Relaxed crystal structures

RuNbO4 (I41md), relaxed in PBEsol:
{"group": "I4_1md", "cell": {"a": 6.791, "c": 5.715}, "sites": [["Ru", "4a", 0, 0, 0], ["Nb", "4a", 0, 0, 0.5293], ["O", "8b", 0, 0.2853, 1.0011], ["O", "8b", 0, 0.2981, 0.5093]]}

LiTiO2 (C2/m), relaxed in PBEsol:
{"group": "C2/m", "cell": {"a": 9.614, "b": 2.921, "c": 5.033, "beta": 101.52}, "sites": [["Li", "4i", 0.1347, 0, 0.3917], ["Ti", "4i", 0.3839, 0, 0.1339], ["O", "2a", 0, 0, 0], ["O", "2d", 0, 0.5, 0.5], ["O", "4i", 0.2477, 0, 0.7646]]}

LiV2O4 (Fd-3m), relaxed in PBEsol:
{"group": "Fd-3m", "origin": 2, "cell": {"a": 8.132}, "sites": [["Li", "8a", 0.125, 0.125, 0.125], ["V", "16d", 0.5, 0.5, 0.5], ["O", "32e", 0.2594, 0.2594, 0.2594]]}

LiTiO2 (Imma), relaxed in r2SCAN:
{"group": "Imma", "cell": {"a": 5.788, "b": 8.282, "c": 5.805}, "sites": [["Li", "4a", 0, 0, 0], ["Li", "4c", 0.25, 0.25, 0.25], ["Ti", "4b", 0, 0, 0.5], ["Ti", "4d", 0.25, 0.25, 0.75], ["O", "4e", 0, 0.25, 0.4921], ["O", "4e", 0, 0.25, 0.9769], ["O", "8g", 0.25, 0.5002, 0.25]]}

LiTiO2 (Cm), relaxed in r2SCAN:
{"group": "Cm", "cell": {"a": 5.07, "b": 8.769, "c": 5.205, "beta": 108.95}, "sites": [["Ti", "2a", 0.02, 0, 0], ["Ti", "4b", 0.4899, 0.1571, -0.0011], ["Li", "2a", 0.5063, 0, 0.509], ["Li", "4b", -0.0014, 0.1667, 0.4944], ["O", "2a", 0.7458, 0, 0.2353], ["O", "4b", 0.7452, 0.3318, 0.235], ["O", "2a", 0.2463, 0, 0.7406], ["O", "4b", 0.2576, 0.3338, 0.7753]]}

LiRh2O4 (Fd-3m), relaxed in PBEsol:
{"group": "Fd-3m", "origin": 2, "cell": {"a": 8.467}, "sites": [["Li", "8a", 0.125, 0.125, 0.125], ["Rh", "16d", 0.5, 0.5, 0.5], ["O", "32e", 0.2627, 0.2627, 0.2627]]}
